Relaxed structures from a DFT study of a regular Hf-O bond near the interface of amorphous HfO2 on amorphous In2O3

They can include metastable forms and reference structures, such as a clean host or a free molecule. Learned potentials proposed many of the starting structures, and made any amorphous part.

A reaction's end (FHHf40In52O158), relaxed in HSE06:
252
Lattice="11 0 0 0 11 0 0 0 26.2338" pbc="T T T"
O 10.901 9.504 0.017
O 7.838 3.751 0.051
O 9.577 7.105 0.239
Hf 7.764 8.125 0.207
Hf 5.758 5.407 0.343
O 5.883 9.444 0.295
O 0.106 4.576 0.401
In 1.918 5.694 0.473
O 4.035 6.377 0.518
O 1.119 0.819 0.629
In 9.916 0.27 0.658
O 7.787 0.898 0.824
O 2.777 3.659 1.042
O 2.833 9.644 1.15
In 4.339 8.241 1.335
In 5.768 0.328 1.431
In 0.818 2.938 1.474
O 3.819 1.248 1.649
O 6.66 7.072 1.623
O 8.724 9.308 1.663
O 9.968 2.007 1.939
In 10.783 8.274 1.882
O 1.553 7.148 2.038
In 7.969 2.848 2.076
O 5.652 4.576 2.152
In 2.159 0.135 2.477
O 6.141 2.001 2.678
In 4.24 3.064 2.711
O 1.014 4.686 2.953
O 0.292 10.084 3.054
O 8.294 4.65 3.195
O 5.708 10.158 3.246
O 1.394 1.922 3.344
O 4.31 7.502 3.331
In 7.572 9.186 3.331
In 6.532 5.949 3.465
In 10.212 5.328 3.686
O 10.084 7.422 3.743
In 2.42 6.398 3.751
In 10.334 1.467 3.97
O 8.302 1.96 4.101
O 3.522 4.514 4.171
O 7.235 7.582 4.488
O 2.73 10.514 4.512
In 6.38 0.925 4.571
O 4.351 2.015 4.646
In 1.629 3.58 4.693
In 4.292 9.026 4.799
O 10.471 3.417 4.876
O 7.968 10.417 4.924
In 0.843 9.523 5.012
O 2.284 7.98 5.243
In 8.261 3.631 5.396
O 6.399 5.046 5.418
O 1.292 5.552 5.574
O 10.784 0.418 5.68
O 9.243 5.476 5.72
In 8.983 7.495 5.662
In 4.824 3.713 5.804
In 3.254 0.842 6.114
O 5.165 10.72 6.119
O 6.71 2.425 6.168
O 1.869 2.515 6.468
O 10.411 8.845 6.452
O 4.69 7.94 6.558
In 9.07 10.527 6.629
In 10.781 4.822 6.994
In 2.611 6.681 6.964
O 4.165 5.191 7.207
In 5.994 6.333 7.158
O 7.614 7.82 7.242
O 4.266 2.324 7.432
In 0.371 1.513 7.543
O 9.712 3.002 7.486
O 1.937 10.848 7.581
In 6.051 1.325 7.787
In 5.8 9.311 7.847
O 7.469 10.758 7.965
O 1.563 4.945 8.143
O 10.18 6.403 8.257
O 10.194 10.998 8.392
In 2.948 3.522 8.47
O 7.299 5.1 8.571
O 1.763 7.621 8.6
In 0.415 9.175 8.574
O 4.742 10.917 8.906
In 8.39 7.029 9.031
O 5.72 7.576 9.023
In 8.716 3.373 9.331
O 1.543 2.078 9.38
In 2.712 0.249 9.542
O 6.673 2.297 9.538
In 0.707 5.985 9.719
O 9.631 8.763 9.706
O 10.4 4.327 10.01
In 8.699 10.711 9.962
O 4.05 4.058 10.107
In 6.039 4.374 10.088
O 1.412 9.894 10.409
O 6.789 9.902 10.514
O 9.363 1.707 10.634
In 5.692 0.652 10.751
In 5.827 7.92 11.023
In 0.375 2.856 11.069
O 7.921 7.171 11.068
O 3.717 0.861 11.279
O 7.784 4.13 11.276
O 1.621 4.706 11.467
O 0.455 7.112 11.453
O 5.69 5.802 11.603
In 9.638 8.193 11.811
In 3.63 5.177 11.877
O 3.624 7.374 11.864
In 1.916 8.588 11.913
O 9.023 10.217 12.1
O 6.751 1.058 12.443
In 8.278 2.487 12.408
O 1.038 1.575 12.71
In 7.612 5.731 12.677
O 10.215 3.603 12.829
In 3.174 1.894 12.949
O 5.878 8.716 12.938
O 4.441 3.461 13.035
In 0.167 5.467 12.95
O 9.402 6.687 13.313
O 0.116 9.002 13.319
In 10.553 10.992 13.289
In 7.229 10.234 13.352
O 3.056 9.242 13.543
O 9.27 1.524 14.016
O 3.841 5.738 13.995
Hf 4.348 7.741 14
O 7.196 3.519 14.146
O 1.447 4.062 14.225
O 6.45 6.138 14.366
Hf 0.112 2.667 14.584
O 3.723 0.932 14.671
Hf 5.284 4.253 14.739
O 0.623 6.439 14.787
O 8.598 9.219 14.78
In 2.288 10.424 15.027
O 0.545 0.59 15.112
O 6.929 0.377 15.19
Hf 10.399 8.04 15.178
Hf 2.332 5.526 15.484
O 5.653 8.372 15.51
Hf 7.938 2.256 15.605
O 9.656 3.654 15.636
O 3.165 7.367 15.742
O 1.114 8.898 15.793
O 3.527 3.847 15.886
O 9.033 6.533 16.145
O 5.883 2.661 16.236
H 5.097 8.846 16.164
Hf 4.931 0.728 16.335
Hf 7 6.92 16.282
O 3.802 9.949 16.548
O 9.206 0.896 16.619
O 0.887 2.545 16.59
O 5.678 5.382 16.558
Hf 8.147 10.159 16.577
O 9.888 9.098 16.994
Hf 9.328 4.819 17.242
O 8.006 3.309 17.447
O 1.842 5.174 17.404
Hf 2.419 8.562 17.363
Hf 0.104 0.915 17.458
O 7.227 8.531 17.481
O 6.38 0.012 17.567
O 3.614 1.343 17.688
Hf 2.564 3.184 17.658
O 1.404 10.434 17.884
Hf 6.213 4.098 17.952
O 7.563 5.75 18.142
O 0.788 7.479 18.121
F 4.048 7.509 18.123
O 4.352 3.698 18.502
O 10.577 4.546 18.743
O 8.569 10.256 18.878
O 1.405 1.714 18.967
Hf 10.238 8.66 18.98
O 10.008 1.64 19.072
Hf 6.588 9.776 19.141
Hf 2.808 0.201 19.386
Hf 1.214 5.844 19.358
O 2.783 9.109 19.466
O 2.043 3.894 19.626
O 5.943 8.009 19.656
O 9.033 7.335 19.805
O 4.859 10.733 19.799
O 3.151 6.028 19.923
O 6.178 4.542 20.002
Hf 0.177 3.004 20.168
Hf 7.168 6.45 20.195
O 10.657 10.057 20.338
Hf 4.022 7.687 20.382
Hf 8.913 0.638 20.48
Hf 4.043 3.974 20.479
O 3.693 1.874 20.592
O 7.187 1.887 20.587
O 0.451 7.515 20.577
O 7.147 10.395 21.081
O 0.248 4.976 21.187
Hf 5.444 1 21.267
O 8.436 5.199 21.281
O 2.029 10.886 21.332
O 9.552 2.534 21.381
O 5.444 6.547 21.48
Hf 0.992 9.153 21.73
Hf 9.894 6.621 21.848
Hf 7.435 3.56 21.858
O 1.065 2.535 22.046
O 5.319 3.032 22.046
O 7.827 7.606 22.003
O 2.87 8.107 22.018
O 3.101 4.665 22.101
O 9.302 0.179 22.409
O 10.075 8.587 22.624
O 4.457 0.237 22.792
Hf 2.456 1.148 22.93
Hf 8.043 9.605 22.927
Hf 1.265 4.521 23.053
O 0.733 6.567 23.146
Hf 10.216 1.843 23.334
O 6.494 4.802 23.262
Hf 6.422 6.837 23.319
O 8.114 2.694 23.506
O 6.116 8.856 23.546
Hf 4.444 4.396 23.639
O 1.235 9.112 23.799
O 0.806 0.681 23.89
O 3.024 2.839 23.935
O 9.356 6.303 23.894
O 4.532 6.432 23.923
O 7.024 0.142 23.962
O 10.677 3.731 24.012
Hf 2.673 7.352 23.971
Hf 5.101 10.345 24.548
O 2.463 5.27 24.556
Hf 10.531 7.92 24.65
O 8.634 8.959 24.783
O 3.167 0.4 24.891
O 3.599 8.913 24.929
O 9.442 1.273 25.134
Hf 7.466 1.757 25.176
In 9.455 4.861 25.438
O 6.9 6.609 25.356
O 5.022 3.875 25.517
O 1.353 7.461 25.596
Hf 1.843 10.048 25.614
O 5.495 1.157 25.673
In 3.59 2.22 25.935

A reaction's end (FHHf40In52O158), relaxed in HSE06:
252
Lattice="11 0 0 0 11 0 0 0 26.2338" pbc="T T T"
O 10.892 9.514 0.043
Hf 5.476 5.584 0.302
O 9.512 7.21 0.33
Hf 7.712 8.154 0.255
O 5.803 9.504 0.275
O 10.964 4.55 0.416
In 9.831 0.243 0.628
O 1.068 0.871 0.556
O 3.784 6.526 0.555
O 7.744 0.849 0.725
In 1.728 5.715 0.713
O 2.703 3.701 0.989
O 2.767 9.742 1.117
In 5.735 0.393 1.382
In 0.761 2.898 1.386
In 4.271 8.355 1.422
O 3.79 1.323 1.596
O 6.425 7.224 1.63
O 8.643 9.362 1.714
O 9.908 1.972 1.888
In 10.698 8.386 1.946
In 7.96 2.893 2.015
O 5.542 4.688 2.076
O 1.475 7.322 2.129
In 2.123 0.198 2.458
O 6.122 2.087 2.593
In 4.199 3.134 2.674
O 1.018 4.826 2.869
O 8.279 4.766 2.959
O 0.209 10.229 3.104
O 5.645 10.265 3.23
O 1.362 2 3.271
In 6.559 5.956 3.407
O 4.187 7.637 3.401
In 7.468 9.259 3.376
In 10.153 5.369 3.595
In 2.347 6.528 3.822
O 10.034 7.466 3.758
In 10.292 1.468 3.914
O 8.26 2.057 4.071
O 3.481 4.574 4.156
In 6.343 1.028 4.531
O 7.193 7.599 4.461
O 2.675 10.62 4.502
O 4.362 2.082 4.615
In 1.573 3.663 4.633
O 10.438 3.467 4.717
In 4.21 9.122 4.876
O 7.886 10.506 4.958
In 0.803 9.66 5.077
O 2.229 8.107 5.331
O 6.414 5.066 5.379
In 8.325 3.606 5.513
O 1.273 5.63 5.564
In 8.964 7.538 5.64
O 10.691 0.513 5.692
O 9.237 5.51 5.663
In 4.79 3.799 5.78
In 3.211 0.948 6.103
O 5.097 10.767 6.135
O 6.694 2.45 6.174
O 1.813 2.583 6.392
O 10.351 8.928 6.462
O 4.647 7.993 6.637
In 8.995 10.578 6.67
In 10.76 4.982 7.016
In 2.616 6.763 7.001
In 6.029 6.397 7.11
O 4.186 5.28 7.207
O 7.597 7.901 7.176
O 4.219 2.423 7.413
O 9.64 3.144 7.403
In 0.343 1.606 7.519
O 1.898 10.934 7.55
In 6.005 1.409 7.792
In 5.737 9.391 7.865
O 1.572 5.031 8.125
O 7.412 10.812 8.064
O 10.059 6.459 8.331
O 10.145 0.119 8.392
In 2.968 3.629 8.537
O 7.268 5.213 8.584
O 1.647 7.689 8.554
In 0.354 9.275 8.596
O 4.717 0.02 8.927
In 8.257 7.206 9.095
O 5.956 7.735 9.116
O 1.53 2.164 9.334
In 8.698 3.522 9.321
In 2.67 0.329 9.544
O 6.627 2.46 9.502
In 0.69 6.052 9.713
O 9.546 8.898 9.708
O 10.47 4.321 9.95
In 8.642 10.842 10.004
In 6.041 4.537 10.149
O 4.062 4.181 10.165
O 1.423 9.934 10.379
O 9.287 1.835 10.603
In 5.596 0.949 10.737
O 6.645 10.126 10.827
In 0.385 2.879 11.082
O 7.885 7.347 11.188
O 3.542 7.404 11.219
In 5.633 8.018 11.154
O 3.633 1.077 11.265
O 7.821 4.322 11.29
O 0.389 7.147 11.425
O 1.645 4.787 11.496
O 5.702 5.912 11.722
In 9.658 8.3 11.837
In 3.632 5.391 11.945
In 1.973 8.563 11.853
O 8.976 10.31 12.091
O 6.661 1.389 12.422
In 8.31 2.661 12.414
O 1.058 1.69 12.716
O 10.228 3.692 12.839
In 7.597 5.91 12.76
In 0.176 5.531 12.919
In 3.112 2.135 12.97
In 7.043 10.446 13.044
O 4.419 3.667 13.091
O 5.829 8.729 13.143
O 0.288 9.053 13.219
O 9.429 6.806 13.41
O 3.153 8.881 13.584
In 10.29 10.821 13.625
O 9.282 1.604 13.983
O 7.237 3.571 14.216
O 1.547 4.008 14.198
O 3.953 6.009 14.168
O 3.715 0.901 14.523
Hf 0.17 2.645 14.533
H 7.044 8.445 14.494
O 6.513 6.168 14.576
O 0.724 6.429 14.726
O 9.036 9.416 14.665
In 2.285 10.353 14.721
Hf 5.372 4.308 14.791
Hf 4.548 7.981 14.784
O 6.969 0.337 15.053
O 0.602 0.581 15.098
Hf 10.447 7.965 15.208
O 6.754 8.586 15.402
Hf 2.367 5.448 15.477
Hf 7.978 2.181 15.593
O 9.72 3.592 15.652
O 1.114 8.97 15.76
O 3.608 3.82 15.913
O 3.919 9.689 16.047
O 3.03 7.231 16.112
Hf 4.962 0.598 16.166
O 5.944 2.493 16.26
O 9.156 6.459 16.265
Hf 8.138 10.002 16.484
O 9.227 0.767 16.551
O 0.958 2.48 16.571
Hf 7.083 6.784 16.554
O 5.818 5.126 16.687
F 5.216 7.551 16.866
O 9.934 9.059 16.996
Hf 9.405 4.694 17.275
Hf 0.151 0.843 17.395
O 1.801 5.039 17.381
Hf 2.298 8.583 17.358
O 6.311 10.713 17.417
O 8.099 3.15 17.484
O 3.637 1.094 17.568
Hf 2.627 3.116 17.637
O 7.57 8.364 17.743
O 1.413 10.381 17.994
Hf 6.312 3.858 18.051
O 0.762 7.466 18.128
O 7.654 5.559 18.289
O 4.454 3.332 18.576
O 10.65 4.454 18.764
O 8.552 10.299 18.833
O 1.541 1.694 18.939
O 10.118 1.557 19.031
Hf 10.112 8.599 18.973
Hf 6.602 9.676 19.104
O 3.224 9.046 19.188
Hf 1.269 5.813 19.338
Hf 2.946 0.148 19.391
O 2.179 3.894 19.631
O 3.19 6.275 19.604
O 5.868 7.895 19.586
O 9.04 7.232 19.91
O 5.001 10.775 19.873
Hf 0.271 2.937 20.124
O 6.145 4.451 20.108
Hf 7.144 6.395 20.258
Hf 8.982 0.571 20.432
O 10.544 9.962 20.37
Hf 4.123 3.652 20.534
O 7.24 1.801 20.594
O 0.466 7.499 20.597
Hf 4.038 7.675 20.568
O 3.672 1.689 20.817
O 7.214 10.246 21.056
O 0.319 4.932 21.151
O 1.985 10.715 21.232
O 9.637 2.454 21.333
O 8.454 5.131 21.313
Hf 5.662 0.763 21.528
O 5.458 6.589 21.582
Hf 7.46 3.485 21.847
Hf 0.882 9.101 21.814
Hf 9.916 6.54 21.857
O 1.131 2.471 21.982
O 3.226 4.699 21.979
O 7.814 7.562 22.034
O 5.403 2.834 22.149
O 2.782 8.049 22.101
O 9.311 0.122 22.398
O 10.017 8.514 22.679
O 4.296 10.921 22.729
Hf 2.53 1.076 22.804
Hf 8.046 9.551 22.9
Hf 1.346 4.454 22.989
O 6.486 4.765 23.23
O 0.683 6.468 23.155
Hf 10.27 1.762 23.271
Hf 6.492 6.791 23.417
O 6.804 0.295 23.529
O 8.251 2.748 23.502
Hf 4.451 4.399 23.628
O 6.155 8.824 23.638
O 0.859 0.558 23.78
O 3.039 2.814 23.82
O 9.266 6.255 23.938
O 1.147 9.001 23.896
O 10.795 3.633 23.982
O 4.596 6.42 24.097
Hf 2.612 7.286 24.083
O 2.522 5.212 24.457
Hf 5.037 10.302 24.551
Hf 10.457 7.864 24.738
O 8.566 9.002 24.822
O 3.171 0.457 24.863
O 3.505 8.933 24.943
O 9.409 1.105 25.014
Hf 7.473 1.737 25.094
In 9.431 4.669 25.285
O 6.909 6.562 25.449
O 4.978 3.914 25.534
O 5.509 1.144 25.575
O 1.223 7.259 25.624
Hf 1.785 10.156 25.555
In 3.574 2.27 25.881
O 7.911 3.53 26.161
